Relaxed structures from a DFT study of these cases:
- a 2-atom Co cluster on Cu(100)
- a single Co adatom on Cu(100)
- a 3-atom Co cluster on Cu(100)
- a 4-atom Co cluster on Cu(100)
- a 5-atom Co cluster on Cu(100)
- a 6-atom Co cluster on Cu(100)

They can include metastable forms and reference structures, such as a clean host or a free molecule. Learned potentials proposed many of the starting structures, and made any amorphous part.

A slab (Co4Cu80, net moment 7.7 μB), relaxed in RPBE with the first 32 atoms held:
84
Lattice="10.3891 0 0 0 10.3891 0 0 0 26.409" pbc="T T F"
Cu 0 0 2.063
Cu 2.598 0 2.063
Cu 5.194 0 2.063
Cu 7.792 0 2.063
Cu 0 2.598 2.063
Cu 2.598 2.598 2.063
Cu 5.194 2.598 2.063
Cu 7.792 2.598 2.063
Cu 0 5.194 2.063
Cu 2.598 5.194 2.063
Cu 5.194 5.194 2.063
Cu 7.792 5.194 2.063
Cu 0 7.792 2.063
Cu 2.598 7.792 2.063
Cu 5.194 7.792 2.063
Cu 7.792 7.792 2.063
Cu 1.299 1.299 3.9
Cu 3.896 1.299 3.9
Cu 6.493 1.299 3.9
Cu 9.091 1.299 3.9
Cu 1.299 3.896 3.9
Cu 3.896 3.896 3.9
Cu 6.493 3.896 3.9
Cu 9.091 3.896 3.9
Cu 1.299 6.493 3.9
Cu 3.896 6.493 3.9
Cu 6.493 6.493 3.9
Cu 9.091 6.493 3.9
Cu 1.299 9.091 3.9
Cu 3.896 9.091 3.9
Cu 6.493 9.091 3.9
Cu 9.091 9.091 3.9
Cu 0.009 0.001 5.729
Cu 2.596 0.001 5.737
Cu 0.012 2.609 5.727
Cu 2.601 2.606 5.737
Cu 5.191 2.601 5.736
Cu 7.792 2.606 5.729
Cu 0.008 5.199 5.737
Cu 2.598 5.195 5.745
Cu 5.191 5.19 5.739
Cu 7.793 5.193 5.737
Cu 0.004 7.788 5.736
Cu 2.593 7.788 5.739
Cu 5.187 7.784 5.741
Cu 7.786 7.782 5.738
Cu 5.184 10.384 5.738
Cu 7.789 10.386 5.741
Cu 6.475 1.307 7.544
Cu 9.114 1.323 7.529
Cu 9.099 9.072 7.544
Cu 1.302 1.306 7.574
Cu 3.898 1.301 7.581
Cu 1.309 3.907 7.586
Cu 3.914 3.885 7.599
Cu 6.496 3.883 7.585
Cu 9.098 3.9 7.574
Cu 1.288 6.512 7.599
Cu 3.896 6.493 7.59
Cu 6.488 6.481 7.579
Cu 9.093 6.495 7.581
Cu 1.285 9.093 7.584
Cu 3.884 9.085 7.579
Cu 6.473 9.07 7.565
Cu 7.83 0.038 9.211
Cu 0.02 2.617 9.346
Cu 0.013 0.03 9.389
Cu 2.564 0.004 9.356
Cu 2.618 2.595 9.358
Cu 5.234 2.578 9.443
Cu 7.821 2.61 9.389
Cu 2.601 5.198 9.356
Cu 5.201 5.182 9.365
Cu 7.796 5.162 9.356
Cu 10.387 5.216 9.358
Cu 7.788 7.699 9.4
Cu 2.585 7.798 9.365
Cu 5.176 7.773 9.406
Cu 10.37 7.831 9.443
Cu 5.101 10.385 9.4
Co 6.689 1.07 11.045
Co 6.569 9.166 10.986
Co 8.862 9.287 11.045
Co 7.863 0.073 12.644

A slab (Co5Cu80, net moment 10 μB), relaxed in r2SCAN+rVV10 with the first 32 atoms held:
85
Lattice="10.0709 0 0 0 10.0709 0 0 0 25.6" pbc="T T F"
Cu 0 0 2
Cu 2.518 0 2
Cu 5.035 0 2
Cu 7.553 0 2
Cu 0 2.518 2
Cu 2.518 2.518 2
Cu 5.035 2.518 2
Cu 7.553 2.518 2
Cu 0 5.035 2
Cu 2.518 5.035 2
Cu 5.035 5.035 2
Cu 7.553 5.035 2
Cu 0 7.553 2
Cu 2.518 7.553 2
Cu 5.035 7.553 2
Cu 7.553 7.553 2
Cu 1.259 1.259 3.78
Cu 3.777 1.259 3.78
Cu 6.294 1.259 3.78
Cu 8.812 1.259 3.78
Cu 1.259 3.777 3.78
Cu 3.777 3.777 3.78
Cu 6.294 3.777 3.78
Cu 8.812 3.777 3.78
Cu 1.259 6.294 3.78
Cu 3.777 6.294 3.78
Cu 6.294 6.294 3.78
Cu 8.812 6.294 3.78
Cu 1.259 8.812 3.78
Cu 3.777 8.812 3.78
Cu 6.294 8.812 3.78
Cu 8.812 8.812 3.78
Cu 2.52 0 5.563
Cu 7.55 0.003 5.568
Cu 10.066 0.001 5.561
Cu -0.001 2.513 5.566
Cu 2.52 2.511 5.562
Cu 5.043 2.514 5.566
Cu 7.552 2.514 5.567
Cu 2.522 5.032 5.562
Cu 5.044 5.036 5.565
Cu 7.548 5.037 5.562
Cu 10.065 5.033 5.561
Cu 2.52 7.558 5.562
Cu 5.039 7.559 5.568
Cu 7.545 7.558 5.562
Cu 10.066 7.559 5.558
Cu 5.039 10.068 5.569
Cu 1.252 3.758 7.336
Cu 3.792 3.765 7.325
Cu 8.809 3.775 7.341
Cu 1.253 6.301 7.312
Cu 3.792 6.306 7.333
Cu 8.796 6.305 7.331
Cu 1.257 8.815 7.338
Cu 1.262 1.256 7.352
Cu 3.782 1.254 7.351
Cu 6.296 1.27 7.372
Cu 8.811 1.262 7.357
Cu 6.307 3.778 7.361
Cu 6.292 6.292 7.367
Cu 3.774 8.806 7.365
Cu 6.289 8.814 7.367
Cu 8.807 8.813 7.354
Cu 2.527 5.032 8.989
Cu 5.031 0.01 9.095
Cu 7.554 0.008 9.088
Cu 0.008 2.446 9.131
Cu 2.542 2.448 9.135
Cu 5.038 2.52 9.13
Cu 7.544 2.523 9.137
Cu 5.098 5.015 9.146
Cu 7.549 5.055 9.144
Cu 10.027 5.097 9.063
Cu 2.478 7.608 9.135
Cu 5.042 7.566 9.132
Cu 7.557 7.559 9.093
Cu 10.067 7.569 9.106
Cu 0.001 10.048 9.082
Cu 2.513 10.064 9.094
Co 1.296 3.872 10.707
Co 3.682 6.225 10.711
Co 3.686 3.826 10.841
Co 8.965 3.794 10.759
Co 1.264 6.199 10.839

A slab (Co5Cu80, net moment 10 μB), relaxed in r2SCAN+rVV10 with the first 32 atoms held:
85
Lattice="10.0709 0 0 0 10.0709 0 0 0 25.6" pbc="T T F"
Cu 0 0 2
Cu 2.518 0 2
Cu 5.035 0 2
Cu 7.553 0 2
Cu 0 2.518 2
Cu 2.518 2.518 2
Cu 5.035 2.518 2
Cu 7.553 2.518 2
Cu 0 5.035 2
Cu 2.518 5.035 2
Cu 5.035 5.035 2
Cu 7.553 5.035 2
Cu 0 7.553 2
Cu 2.518 7.553 2
Cu 5.035 7.553 2
Cu 7.553 7.553 2
Cu 1.259 1.259 3.78
Cu 3.777 1.259 3.78
Cu 6.294 1.259 3.78
Cu 8.812 1.259 3.78
Cu 1.259 3.777 3.78
Cu 3.777 3.777 3.78
Cu 6.294 3.777 3.78
Cu 8.812 3.777 3.78
Cu 1.259 6.294 3.78
Cu 3.777 6.294 3.78
Cu 6.294 6.294 3.78
Cu 8.812 6.294 3.78
Cu 1.259 8.812 3.78
Cu 3.777 8.812 3.78
Cu 6.294 8.812 3.78
Cu 8.812 8.812 3.78
Cu 0 2.516 5.565
Cu 2.509 2.515 5.566
Cu 5.031 2.513 5.562
Cu 7.559 2.516 5.561
Cu 0.004 5.041 5.564
Cu 2.511 5.034 5.564
Cu 5.033 5.04 5.559
Cu 7.564 5.044 5.555
Cu 0.003 7.557 5.57
Cu 2.513 7.553 5.565
Cu 5.037 7.561 5.564
Cu 7.563 7.566 5.563
Cu 2.51 10.061 5.565
Cu 5.035 10.063 5.564
Cu 7.559 10.068 5.568
Cu 10.066 10.063 5.572
Cu 1.245 1.241 7.344
Cu 3.763 1.237 7.323
Cu 6.306 1.244 7.332
Cu 3.754 3.781 7.338
Cu 6.31 3.784 7.301
Cu 8.817 3.782 7.341
Cu 3.771 6.294 7.332
Cu 6.315 6.317 7.32
Cu 8.8 1.267 7.37
Cu 1.257 3.777 7.36
Cu 1.265 6.297 7.363
Cu 8.818 6.303 7.36
Cu 1.274 8.799 7.385
Cu 3.772 8.801 7.358
Cu 6.29 8.823 7.369
Cu 8.812 8.823 7.375
Cu 5.039 2.509 8.975
Cu 5.109 5.073 9.023
Cu 0.005 0.006 9.099
Cu 7.554 0.014 9.144
Cu 2.433 2.467 9.108
Cu 10.058 2.522 9.098
Cu 7.597 2.577 9.143
Cu 2.454 5.049 9.146
Cu 10.051 5.032 9.093
Cu 7.574 5.05 9.11
Cu 0.013 7.552 9.094
Cu 5.043 7.555 9.117
Cu 7.554 7.563 9.095
Cu 2.515 10.046 9.136
Cu 2.553 7.53 9.168
Cu 5.008 10.009 9.157
Co 3.812 3.738 10.632
Co 6.2 1.392 10.719
Co 3.811 1.359 10.837
Co 6.142 3.838 10.85
Co 4.003 6.097 10.835

A slab (Co5Cu80, net moment 9.8 μB), relaxed in r2SCAN+rVV10 with the first 32 atoms held:
85
Lattice="10.0709 0 0 0 10.0709 0 0 0 25.6" pbc="T T F"
Cu 0 0 2
Cu 2.518 0 2
Cu 5.035 0 2
Cu 7.553 0 2
Cu 0 2.518 2
Cu 2.518 2.518 2
Cu 5.035 2.518 2
Cu 7.553 2.518 2
Cu 0 5.035 2
Cu 2.518 5.035 2
Cu 5.035 5.035 2
Cu 7.553 5.035 2
Cu 0 7.553 2
Cu 2.518 7.553 2
Cu 5.035 7.553 2
Cu 7.553 7.553 2
Cu 1.259 1.259 3.78
Cu 3.777 1.259 3.78
Cu 6.294 1.259 3.78
Cu 8.812 1.259 3.78
Cu 1.259 3.777 3.78
Cu 3.777 3.777 3.78
Cu 6.294 3.777 3.78
Cu 8.812 3.777 3.78
Cu 1.259 6.294 3.78
Cu 3.777 6.294 3.78
Cu 6.294 6.294 3.78
Cu 8.812 6.294 3.78
Cu 1.259 8.812 3.78
Cu 3.777 8.812 3.78
Cu 6.294 8.812 3.78
Cu 8.812 8.812 3.78
Cu 2.519 0.001 5.572
Cu 5.044 0 5.565
Cu 10.065 0 5.564
Cu 2.518 2.526 5.565
Cu 5.043 2.525 5.562
Cu 7.556 2.523 5.564
Cu 10.066 2.522 5.565
Cu 2.517 5.037 5.562
Cu 5.041 5.038 5.564
Cu 7.55 5.033 5.567
Cu 10.063 5.034 5.563
Cu 2.518 7.548 5.564
Cu 5.04 7.548 5.565
Cu 7.552 7.545 5.563
Cu 10.065 7.547 5.563
Cu 7.555 10.07 5.562
Cu 1.244 1.277 7.331
Cu 3.798 1.28 7.324
Cu 6.305 1.264 7.347
Cu 3.781 3.788 7.347
Cu 1.251 6.289 7.347
Cu 1.244 8.797 7.327
Cu 3.795 8.797 7.331
Cu 8.807 8.804 7.347
Cu 8.813 1.26 7.353
Cu 1.252 3.781 7.351
Cu 6.291 3.774 7.364
Cu 8.813 3.771 7.366
Cu 3.778 6.296 7.353
Cu 6.29 6.296 7.366
Cu 8.806 6.288 7.359
Cu 6.3 8.806 7.351
Cu 2.529 0.011 8.962
Cu 5.117 0.008 9.108
Cu 7.563 0 9.098
Cu 5.04 2.523 9.131
Cu 7.548 2.512 9.096
Cu 10.056 2.524 9.139
Cu 2.524 2.599 9.108
Cu 0.002 5.032 9.096
Cu 2.517 5.044 9.097
Cu 5.03 5.032 9.095
Cu 7.551 5.033 9.088
Cu 2.503 7.495 9.115
Cu 5.043 7.54 9.139
Cu 10.048 7.529 9.12
Cu 7.551 7.555 9.096
Cu 10.013 10.055 9.115
Co 1.373 1.195 10.72
Co 3.713 8.927 10.72
Co 3.721 1.204 10.777
Co 1.296 8.849 10.756
Co 2.501 10.054 12.37

A slab (Co5Cu80, net moment 9.5 μB), relaxed in RPBE with the first 32 atoms held:
85
Lattice="10.3891 0 0 0 10.3891 0 0 0 26.409" pbc="T T F"
Cu 0 0 2.063
Cu 2.598 0 2.063
Cu 5.194 0 2.063
Cu 7.792 0 2.063
Cu 0 2.598 2.063
Cu 2.598 2.598 2.063
Cu 5.194 2.598 2.063
Cu 7.792 2.598 2.063
Cu 0 5.194 2.063
Cu 2.598 5.194 2.063
Cu 5.194 5.194 2.063
Cu 7.792 5.194 2.063
Cu 0 7.792 2.063
Cu 2.598 7.792 2.063
Cu 5.194 7.792 2.063
Cu 7.792 7.792 2.063
Cu 1.299 1.299 3.9
Cu 3.896 1.299 3.9
Cu 6.493 1.299 3.9
Cu 9.091 1.299 3.9
Cu 1.299 3.896 3.9
Cu 3.896 3.896 3.9
Cu 6.493 3.896 3.9
Cu 9.091 3.896 3.9
Cu 1.299 6.493 3.9
Cu 3.896 6.493 3.9
Cu 6.493 6.493 3.9
Cu 9.091 6.493 3.9
Cu 1.299 9.091 3.9
Cu 3.896 9.091 3.9
Cu 6.493 9.091 3.9
Cu 9.091 9.091 3.9
Cu 2.603 0.001 5.737
Cu 7.786 0.003 5.749
Cu 10.383 -0.001 5.736
Cu 2.606 2.584 5.731
Cu 5.209 2.59 5.741
Cu 7.785 2.59 5.745
Cu 10.383 2.584 5.731
Cu 2.605 5.192 5.734
Cu 5.211 5.192 5.737
Cu 7.781 5.193 5.739
Cu 10.376 5.195 5.729
Cu 2.602 7.805 5.729
Cu 5.206 7.801 5.739
Cu 7.779 7.799 5.739
Cu 10.378 7.806 5.725
Cu 5.204 0.001 5.75
Cu 1.284 3.87 7.524
Cu 3.926 3.877 7.539
Cu 1.283 6.52 7.51
Cu 3.92 6.512 7.533
Cu 9.065 6.51 7.55
Cu 1.301 1.295 7.572
Cu 3.909 1.302 7.589
Cu 6.499 1.324 7.63
Cu 9.09 1.302 7.593
Cu 6.504 3.894 7.617
Cu 9.083 3.885 7.556
Cu 6.488 6.481 7.612
Cu 1.299 9.089 7.572
Cu 3.898 9.086 7.592
Cu 6.48 9.082 7.612
Cu 9.087 9.086 7.589
Cu 2.597 5.198 9.178
Cu 10.341 5.262 9.286
Cu 2.596 0.007 9.359
Cu 7.796 0.004 9.365
Cu 0.027 2.523 9.411
Cu 2.607 2.548 9.402
Cu 5.245 5.179 9.448
Cu 7.807 5.196 9.442
Cu 0.001 7.797 9.414
Cu 2.577 7.85 9.411
Cu 5.164 7.767 9.446
Cu 7.785 7.79 9.37
Cu 0.008 10.361 9.354
Cu 5.191 10.387 9.374
Cu 5.186 2.61 9.462
Cu 7.827 2.621 9.458
Co 1.302 4.058 10.979
Co 3.66 4.045 11.096
Co 9.384 3.958 11.099
Co 1.404 6.314 11.056
Co 3.682 6.32 11.063

A slab (Co5Cu80, net moment 9.3 μB), relaxed in RPBE with the first 32 atoms held:
85
Lattice="10.3891 0 0 0 10.3891 0 0 0 26.409" pbc="T T F"
Cu 0 0 2.063
Cu 2.598 0 2.063
Cu 5.194 0 2.063
Cu 7.792 0 2.063
Cu 0 2.598 2.063
Cu 2.598 2.598 2.063
Cu 5.194 2.598 2.063
Cu 7.792 2.598 2.063
Cu 0 5.194 2.063
Cu 2.598 5.194 2.063
Cu 5.194 5.194 2.063
Cu 7.792 5.194 2.063
Cu 0 7.792 2.063
Cu 2.598 7.792 2.063
Cu 5.194 7.792 2.063
Cu 7.792 7.792 2.063
Cu 1.299 1.299 3.9
Cu 3.896 1.299 3.9
Cu 6.493 1.299 3.9
Cu 9.091 1.299 3.9
Cu 1.299 3.896 3.9
Cu 3.896 3.896 3.9
Cu 6.493 3.896 3.9
Cu 9.091 3.896 3.9
Cu 1.299 6.493 3.9
Cu 3.896 6.493 3.9
Cu 6.493 6.493 3.9
Cu 9.091 6.493 3.9
Cu 1.299 9.091 3.9
Cu 3.896 9.091 3.9
Cu 6.493 9.091 3.9
Cu 9.091 9.091 3.9
Cu 2.597 0 5.743
Cu 5.203 0 5.735
Cu 7.792 0 5.735
Cu 10.38 0 5.735
Cu 2.597 2.606 5.735
Cu 5.201 2.604 5.736
Cu 7.792 2.606 5.736
Cu 10.382 2.604 5.736
Cu 2.598 5.195 5.735
Cu 5.203 5.195 5.737
Cu 7.792 5.195 5.745
Cu 10.381 5.194 5.736
Cu 2.598 7.783 5.735
Cu 5.202 7.785 5.736
Cu 7.792 7.783 5.736
Cu 10.382 7.785 5.736
Cu 1.278 1.319 7.547
Cu 3.915 1.318 7.547
Cu 1.279 9.07 7.546
Cu 3.916 9.07 7.547
Cu 6.495 1.304 7.576
Cu 9.088 1.304 7.576
Cu 1.293 3.898 7.576
Cu 3.9 3.898 7.576
Cu 6.488 3.891 7.595
Cu 9.095 3.891 7.595
Cu 1.295 6.492 7.576
Cu 3.902 6.492 7.576
Cu 6.489 6.499 7.596
Cu 9.096 6.498 7.595
Cu 6.495 9.085 7.576
Cu 9.089 9.086 7.576
Cu 2.596 10.388 9.197
Cu 5.271 0 9.4
Cu 10.311 0.001 9.402
Cu 0.001 2.596 9.423
Cu 5.193 2.597 9.421
Cu 7.791 2.591 9.363
Cu 2.596 2.674 9.4
Cu 0.005 5.196 9.363
Cu 2.596 5.193 9.354
Cu 5.189 5.195 9.363
Cu 7.792 5.194 9.355
Cu 2.599 7.714 9.402
Cu 0.004 7.794 9.42
Cu 5.195 7.794 9.424
Cu 7.795 7.797 9.363
Cu 7.79 10.388 9.353
Co 1.429 1.168 11.034
Co 3.766 1.169 11.032
Co 1.429 9.22 11.036
Co 3.766 9.222 11.035
Co 2.598 0.001 12.671

A slab (Co6Cu80, net moment 12.2 μB), relaxed in r2SCAN+rVV10 with the first 32 atoms held:
86
Lattice="10.0709 0 0 0 10.0709 0 0 0 25.6" pbc="T T F"
Cu 0 0 2
Cu 2.518 0 2
Cu 5.035 0 2
Cu 7.553 0 2
Cu 0 2.518 2
Cu 2.518 2.518 2
Cu 5.035 2.518 2
Cu 7.553 2.518 2
Cu 0 5.035 2
Cu 2.518 5.035 2
Cu 5.035 5.035 2
Cu 7.553 5.035 2
Cu 0 7.553 2
Cu 2.518 7.553 2
Cu 5.035 7.553 2
Cu 7.553 7.553 2
Cu 1.259 1.259 3.78
Cu 3.777 1.259 3.78
Cu 6.294 1.259 3.78
Cu 8.812 1.259 3.78
Cu 1.259 3.777 3.78
Cu 3.777 3.777 3.78
Cu 6.294 3.777 3.78
Cu 8.812 3.777 3.78
Cu 1.259 6.294 3.78
Cu 3.777 6.294 3.78
Cu 6.294 6.294 3.78
Cu 8.812 6.294 3.78
Cu 1.259 8.812 3.78
Cu 3.777 8.812 3.78
Cu 6.294 8.812 3.78
Cu 8.812 8.812 3.78
Cu 0.002 0.008 5.564
Cu 2.525 0.006 5.568
Cu 5.036 0.003 5.57
Cu 7.546 0.006 5.564
Cu 0.002 2.51 5.564
Cu 2.525 2.511 5.568
Cu 5.036 2.515 5.57
Cu 7.546 2.512 5.564
Cu -0.001 5.031 5.563
Cu 2.526 5.031 5.561
Cu 5.035 5.031 5.564
Cu 7.544 5.033 5.563
Cu -0.001 7.557 5.562
Cu 2.526 7.558 5.561
Cu 5.035 7.558 5.563
Cu 7.544 7.555 5.562
Cu 1.275 3.758 7.331
Cu 8.801 3.765 7.327
Cu 1.28 6.295 7.31
Cu 3.78 6.294 7.346
Cu 8.784 6.294 7.326
Cu 1.275 8.831 7.331
Cu 8.801 8.824 7.327
Cu 1.26 1.259 7.37
Cu 3.778 1.259 7.37
Cu 6.305 1.259 7.38
Cu 8.809 1.259 7.355
Cu 3.774 3.776 7.366
Cu 6.293 3.773 7.357
Cu 6.287 6.294 7.354
Cu 3.774 8.813 7.366
Cu 6.292 8.816 7.357
Cu 0.009 5.031 8.995
Cu 0.009 7.558 8.995
Cu 2.538 0.011 9.14
Cu 10.051 0.045 9.141
Cu 2.538 2.507 9.14
Cu 5.045 2.519 9.099
Cu 7.562 2.521 9.14
Cu 10.051 2.473 9.141
Cu 5.026 5.04 9.1
Cu 7.483 5.025 9.143
Cu 2.566 5.057 9.144
Cu 2.566 7.532 9.144
Cu 5.026 7.549 9.1
Cu 7.483 7.564 9.142
Cu 5.045 10.069 9.099
Cu 7.561 10.068 9.14
Co 1.188 3.852 10.723
Co 8.896 6.294 10.724
Co 1.188 8.737 10.723
Co 8.882 3.928 10.84
Co 8.882 8.66 10.84
Co 1.157 6.294 10.883

A slab (Co6Cu80, net moment 12 μB), relaxed in r2SCAN+rVV10 with the first 32 atoms held:
86
Lattice="10.0709 0 0 0 10.0709 0 0 0 25.6" pbc="T T F"
Cu 0 0 2
Cu 2.518 0 2
Cu 5.035 0 2
Cu 7.553 0 2
Cu 0 2.518 2
Cu 2.518 2.518 2
Cu 5.035 2.518 2
Cu 7.553 2.518 2
Cu 0 5.035 2
Cu 2.518 5.035 2
Cu 5.035 5.035 2
Cu 7.553 5.035 2
Cu 0 7.553 2
Cu 2.518 7.553 2
Cu 5.035 7.553 2
Cu 7.553 7.553 2
Cu 1.259 1.259 3.78
Cu 3.777 1.259 3.78
Cu 6.294 1.259 3.78
Cu 8.812 1.259 3.78
Cu 1.259 3.777 3.78
Cu 3.777 3.777 3.78
Cu 6.294 3.777 3.78
Cu 8.812 3.777 3.78
Cu 1.259 6.294 3.78
Cu 3.777 6.294 3.78
Cu 6.294 6.294 3.78
Cu 8.812 6.294 3.78
Cu 1.259 8.812 3.78
Cu 3.777 8.812 3.78
Cu 6.294 8.812 3.78
Cu 8.812 8.812 3.78
Cu 2.518 0.006 5.562
Cu 5.035 0.005 5.565
Cu 7.542 0.007 5.568
Cu 10.066 0.008 5.566
Cu 2.525 2.514 5.559
Cu 5.039 2.515 5.568
Cu 7.548 2.523 5.569
Cu 10.067 2.517 5.564
Cu 2.528 5.025 5.558
Cu 5.047 5.028 5.562
Cu 7.549 5.032 5.569
Cu 10.069 5.03 5.564
Cu 2.523 7.554 5.563
Cu 5.042 7.552 5.561
Cu 7.545 7.555 5.569
Cu 10.066 7.558 5.572
Cu 1.264 3.767 7.336
Cu 1.272 6.276 7.31
Cu 3.801 6.279 7.328
Cu 8.794 6.281 7.336
Cu 1.271 8.837 7.332
Cu 3.779 8.816 7.336
Cu 8.786 8.834 7.333
Cu 1.259 1.264 7.352
Cu 3.775 1.25 7.365
Cu 6.285 1.253 7.372
Cu 8.8 1.269 7.356
Cu 3.791 3.767 7.352
Cu 6.307 3.78 7.375
Cu 8.813 3.783 7.365
Cu 6.295 6.299 7.371
Cu 6.275 8.815 7.362
Cu 2.562 7.487 9.045
Cu 10.068 7.558 8.965
Cu 7.523 0.016 9.14
Cu 2.502 0.067 9.146
Cu 10.054 0.072 9.122
Cu 0.002 2.526 9.099
Cu 2.514 2.537 9.092
Cu 5.035 2.508 9.093
Cu 7.557 2.519 9.103
Cu 0.042 4.985 9.126
Cu 2.543 4.999 9.099
Cu 5.045 5.032 9.099
Cu 5.031 7.545 9.149
Cu 7.49 7.574 9.136
Cu 7.567 5.039 9.154
Cu 5.026 10.056 9.15
Co 8.947 6.424 10.733
Co 1.216 8.69 10.714
Co 1.317 6.336 10.8
Co 3.584 8.778 10.792
Co 8.871 8.83 10.795
Co 0.07 7.617 12.357

A slab (Co6Cu80, net moment 11.1 μB), relaxed in RPBE with the first 32 atoms held:
86
Lattice="10.3891 0 0 0 10.3891 0 0 0 26.409" pbc="T T F"
Cu 0 0 2.063
Cu 2.598 0 2.063
Cu 5.194 0 2.063
Cu 7.792 0 2.063
Cu 0 2.598 2.063
Cu 2.598 2.598 2.063
Cu 5.194 2.598 2.063
Cu 7.792 2.598 2.063
Cu 0 5.194 2.063
Cu 2.598 5.194 2.063
Cu 5.194 5.194 2.063
Cu 7.792 5.194 2.063
Cu 0 7.792 2.063
Cu 2.598 7.792 2.063
Cu 5.194 7.792 2.063
Cu 7.792 7.792 2.063
Cu 1.299 1.299 3.9
Cu 3.896 1.299 3.9
Cu 6.493 1.299 3.9
Cu 9.091 1.299 3.9
Cu 1.299 3.896 3.9
Cu 3.896 3.896 3.9
Cu 6.493 3.896 3.9
Cu 9.091 3.896 3.9
Cu 1.299 6.493 3.9
Cu 3.896 6.493 3.9
Cu 6.493 6.493 3.9
Cu 9.091 6.493 3.9
Cu 1.299 9.091 3.9
Cu 3.896 9.091 3.9
Cu 6.493 9.091 3.9
Cu 9.091 9.091 3.9
Cu 0 0.018 5.737
Cu 2.608 0.015 5.741
Cu 7.78 0.015 5.742
Cu 0 2.58 5.737
Cu 2.608 2.583 5.741
Cu 7.78 2.583 5.742
Cu 0 5.182 5.729
Cu 2.616 5.184 5.727
Cu 5.194 5.187 5.739
Cu 7.773 5.184 5.727
Cu 0 7.805 5.729
Cu 2.616 7.802 5.726
Cu 5.194 7.8 5.738
Cu 7.773 7.802 5.727
Cu 5.194 0.008 5.754
Cu 5.194 2.59 5.754
Cu 1.32 3.866 7.533
Cu 9.069 3.867 7.534
Cu 1.336 6.493 7.498
Cu 9.053 6.493 7.499
Cu 1.32 9.12 7.533
Cu 9.069 9.12 7.534
Cu 1.294 1.299 7.622
Cu 3.875 1.299 7.634
Cu 6.513 1.299 7.634
Cu 9.093 1.299 7.622
Cu 3.891 3.889 7.597
Cu 6.497 3.889 7.597
Cu 3.898 6.493 7.575
Cu 6.491 6.493 7.575
Cu 3.891 9.098 7.597
Cu 6.498 9.098 7.597
Cu 0.001 5.187 9.179
Cu 0.001 7.8 9.179
Cu 5.194 2.602 9.377
Cu 2.642 5.204 9.415
Cu 5.194 5.199 9.359
Cu 7.746 5.202 9.414
Cu 2.642 7.783 9.415
Cu 5.194 7.788 9.359
Cu 7.746 7.785 9.414
Cu 5.194 10.385 9.377
Cu 10.388 0.026 9.455
Cu 2.576 2.62 9.461
Cu 7.811 2.62 9.462
Cu 10.388 2.572 9.455
Cu 2.576 10.366 9.461
Cu 7.811 10.366 9.462
Co 1.11 6.494 11.016
Co 9.269 6.493 11.002
Co 1.14 4.137 11.097
Co 9.256 4.138 11.097
Co 9.257 8.848 11.097
Co 1.14 8.85 11.097

A slab (Co6Cu80, net moment 11.3 μB), relaxed in RPBE with the first 32 atoms held:
86
Lattice="10.3891 0 0 0 10.3891 0 0 0 26.409" pbc="T T F"
Cu 0 0 2.063
Cu 2.598 0 2.063
Cu 5.194 0 2.063
Cu 7.792 0 2.063
Cu 0 2.598 2.063
Cu 2.598 2.598 2.063
Cu 5.194 2.598 2.063
Cu 7.792 2.598 2.063
Cu 0 5.194 2.063
Cu 2.598 5.194 2.063
Cu 5.194 5.194 2.063
Cu 7.792 5.194 2.063
Cu 0 7.792 2.063
Cu 2.598 7.792 2.063
Cu 5.194 7.792 2.063
Cu 7.792 7.792 2.063
Cu 1.299 1.299 3.9
Cu 3.896 1.299 3.9
Cu 6.493 1.299 3.9
Cu 9.091 1.299 3.9
Cu 1.299 3.896 3.9
Cu 3.896 3.896 3.9
Cu 6.493 3.896 3.9
Cu 9.091 3.896 3.9
Cu 1.299 6.493 3.9
Cu 3.896 6.493 3.9
Cu 6.493 6.493 3.9
Cu 9.091 6.493 3.9
Cu 1.299 9.091 3.9
Cu 3.896 9.091 3.9
Cu 6.493 9.091 3.9
Cu 9.091 9.091 3.9
Cu 2.601 0.012 5.731
Cu 5.202 0.009 5.739
Cu 7.78 0.005 5.744
Cu 10.382 0.009 5.735
Cu 2.607 2.599 5.73
Cu 5.201 2.595 5.745
Cu 7.782 2.595 5.744
Cu 10.384 2.596 5.735
Cu 2.606 5.184 5.728
Cu 5.206 5.185 5.732
Cu 7.783 5.188 5.74
Cu 10.385 5.187 5.734
Cu 2.605 7.793 5.733
Cu 5.205 7.793 5.735
Cu 7.78 7.793 5.742
Cu 10.382 7.796 5.741
Cu 1.311 6.47 7.528
Cu 3.92 6.478 7.545
Cu 1.314 9.12 7.54
Cu 3.905 9.103 7.55
Cu 1.303 1.305 7.568
Cu 3.899 1.297 7.587
Cu 6.485 1.276 7.62
Cu 9.08 1.296 7.585
Cu 1.3 3.896 7.565
Cu 3.903 3.9 7.581
Cu 6.506 3.902 7.606
Cu 9.086 3.897 7.583
Cu 6.492 6.499 7.6
Cu 9.068 6.476 7.552
Cu 6.479 9.091 7.608
Cu 9.063 9.108 7.559
Cu 0.009 7.796 9.208
Cu 2.652 7.729 9.291
Cu 0.003 0.066 9.406
Cu 2.584 0.086 9.412
Cu 0.004 2.595 9.352
Cu 2.592 2.63 9.35
Cu 5.192 2.593 9.361
Cu 7.797 2.595 9.37
Cu 0.013 5.122 9.407
Cu 2.606 5.181 9.401
Cu 5.201 5.196 9.366
Cu 7.812 5.204 9.442
Cu 5.176 7.789 9.434
Cu 7.718 7.79 9.439
Cu 7.788 10.385 9.445
Cu 5.164 10.365 9.452
Co 1.216 6.613 11.037
Co 1.328 8.955 11.02
Co 9.285 6.639 11.067
Co 3.623 9.033 11.09
Co 9.253 8.969 11.054
Co 0.101 7.903 12.656
